Relaxed crystal structures

GeAs (R3m), relaxed in r2SCAN:
{"group": "R3m", "cell": {"a": 3.774, "c": 24.616}, "sites": [["Ge", "3a", 0, 0, 0.0523], ["Ge", "3a", 0, 0, 0.9524], ["As", "3a", 0, 0, 0.4312], ["As", "3a", 0, 0, 0.2402]]}

CdAs (Pbca), relaxed in r2SCAN:
{"group": "Pbca", "cell": {"a": 6.033, "b": 7.857, "c": 8.085}, "sites": [["Cd", "8c", 0.4546, 0.1302, 0.8616], ["As", "8c", 0.1331, 0.0648, 0.0953]]}

Ge3As4 (P-43m), relaxed in r2SCAN:
{"group": "P-43m", "cell": {"a": 5.463}, "sites": [["Ge", "3c", 0, 0.5, 0.5], ["As", "4e", 0.2207, 0.2207, 0.2207]]}

Ge3As4 (I-42m), relaxed in r2SCAN:
{"group": "I-42m", "cell": {"a": 5.472, "c": 10.966}, "sites": [["Ge", "2b", 0, 0, 0.5], ["Ge", "4d", 0, 0.5, 0.25], ["As", "8i", 0.2228, 0.2228, 0.1112]]}

GeAs2 (Pmc21), relaxed in r2SCAN:
{"group": "Pmc2_1", "cell": {"a": 3.713, "b": 7.91, "c": 10.829}, "sites": [["Ge", "2a", 0, 0.1791, 0], ["Ge", "2b", 0.5, 0.9536, 0.2155], ["As", "2a", 0, 0.8886, 0.0763], ["As", "2a", 0, 0.3757, 0.1758], ["As", "2b", 0.5, 0.2501, 0.2975], ["As", "2b", 0.5, 0.2714, 0.8711]]}

GeAs2 (P-421m), relaxed in r2SCAN:
{"group": "P-42_1m", "cell": {"a": 5.21, "c": 5.57}, "sites": [["Ge", "2a", 0, 0, 0], ["As", "4e", 0.1664, 0.6664, 0.2708]]}

CdAs2 (C2221), relaxed in r2SCAN:
{"group": "C222_1", "cell": {"a": 9.449, "b": 6.407, "c": 5.579}, "sites": [["Cd", "4a", 0.2048, 0, 0], ["As", "8c", 0.1145, 0.3666, 0.1572]]}

ZnAs2 (C2221), relaxed in r2SCAN:
{"group": "C222_1", "cell": {"a": 9.256, "b": 5.917, "c": 5.321}, "sites": [["Zn", "4a", 0.2194, 0, 0], ["As", "8c", 0.1199, 0.354, 0.1641]]}

CdAs2 (Pna21), relaxed in r2SCAN:
{"group": "Pna2_1", "cell": {"a": 10.355, "b": 5.706, "c": 5.58}, "sites": [["Cd", "4a", 0.1508, 0.1082, 0.26], ["As", "4a", 0.1289, 0.4336, 0.6007], ["As", "4a", 0.9939, 0.2588, 0.9146]]}

ZnAs2 (Pna21), relaxed in r2SCAN:
{"group": "Pna2_1", "cell": {"a": 9.677, "b": 5.396, "c": 5.359}, "sites": [["Zn", "4a", 0.1466, 0.1001, 0.265], ["As", "4a", 0.1409, 0.423, 0.5936], ["As", "4a", 0.9972, 0.2458, 0.9257]]}

CdZnAs4 (Pc), relaxed in r2SCAN:
{"group": "Pc", "cell": {"a": 5.479, "b": 5.547, "c": 9.996, "beta": 91.08}, "sites": [["Cd", "2a", 0.262, 0.8649, 0.149], ["Zn", "2a", 0.7592, 0.6549, 0.8498], ["As", "2a", 0.6054, 0.1974, 0.1312], ["As", "2a", 0.9084, 1.0141, 0.986], ["As", "2a", 0.085, 0.3408, 0.8621], ["As", "2a", 0.4279, 0.5108, 0.9951]]}

CdZnAs4 (Cc), relaxed in r2SCAN:
{"group": "Cc", "cell": {"a": 10.93, "b": 11.089, "c": 10.023, "beta": 90.09}, "sites": [["Cd", "4a", 0, 0.0754, 0], ["Cd", "4a", 0.2517, 0.1805, 0.6883], ["Zn", "4a", 0.0023, 0.4302, 0.4876], ["Zn", "4a", 0.2502, 0.3252, 0.2038], ["As", "4a", 0.0816, 0.35, 0.6993], ["As", "4a", 0.0854, 0.1707, 0.2214], ["As", "4a", 0.1711, 0.4978, 0.3421], ["As", "4a", 0.1739, 0.0043, 0.3391], ["As", "4a", 0.326, 0.4069, 0.9888], ["As", "4a", 0.3418, 0.0866, 0.4708], ["As", "4a", 0.4216, 0.2471, 0.8622], ["As", "4a", 0.4233, 0.246, 0.3363]]}

CdZnAs4 (P21/c), relaxed in r2SCAN:
{"group": "P2_1/c", "cell": {"a": 9.649, "b": 7.79, "c": 8.248, "beta": 102.38}, "sites": [["Zn", "4e", 0.0702, 0.2478, 0.3915], ["Cd", "4e", 0.3887, 0.6007, 0.2241], ["As", "4e", 0.0668, 0.7432, 0.8926], ["As", "4e", 0.2239, 0.5076, 0.435], ["As", "4e", 0.2314, 0.5028, 0.9278], ["As", "4e", 0.3644, 0.5591, 0.7136]]}
